Relaxed surfaces of Hf6ON2 (P-31m)

Miller indices refer to the conventional cell with roughly a = 5.6 Å, c = 5.1 Å. A slab's termination, or an adsorbate's site, needn't be the most stable one. Unless it was free, the lattice is the bulk crystal's, which may come from another functional.

A (21-31) slab (36 Hf, 12 N and 6 O atoms), relaxed in r2SCAN with the first 21 atoms held:
54
Lattice="7.5621 0 0 2.7113 10.5824 0 0 0 25.0267" pbc="T T F"
Hf 6.67 9.207 10.653
Hf 7.73 6.203 10.937
N 2.383 6.496 11.072
Hf 4.598 6.777 11.231
O 0 0 11.358
Hf 5.676 3.806 11.485
N 7.89 4.086 11.644
Hf 2.543 4.379 11.779
Hf 3.603 1.375 12.063
Hf 0.506 1.977 12.371
Hf 4.278 9.555 12.655
N 6.492 9.848 12.79
Hf 8.707 10.129 12.949
O 4.109 3.352 13.076
Hf 2.223 7.158 13.204
N 4.438 7.438 13.363
Hf 6.653 7.731 13.497
Hf 7.713 4.727 13.781
Hf 4.615 5.329 14.09
Hf 5.676 2.325 14.374
N 7.89 2.618 14.508
Hf 9.928 10.035 7.598
N 4.43 10.183 7.637
Hf 6.479 10.515 7.805
N 2.367 7.998 8.126
Hf 7.765 7.802 8.182
O 2.138 3.909 8.364
Hf 4.59 8.2 8.456
Hf 5.695 5.281 8.801
Hf 2.535 5.901 8.928
Hf 3.687 2.839 9.151
N 5.836 3.183 9.269
Hf 8.019 3.451 9.509
O 6.166 7.235 9.642
Hf 1.532 0.388 9.83
N 3.768 0.739 9.802
Hf 6.002 1.026 9.982
Hf 9.747 8.603 10.4
Hf 2.56 2.874 14.603
O 8.239 6.679 14.824
Hf 6.356 10.494 14.922
N 5.842 0.2 15.135
Hf 0.483 0.508 15.218
Hf 4.276 8.076 15.549
Hf 8.693 8.654 15.673
Hf 2.248 5.631 16.012
Hf 6.627 6.167 16.264
O 4.712 10.076 16.346
N 4.456 5.957 16.355
Hf 7.798 3.311 16.573
N 2.423 3.5 16.866
Hf 4.546 3.826 16.857
Hf 5.677 1.011 17.14
Hf 2.579 1.346 17.276
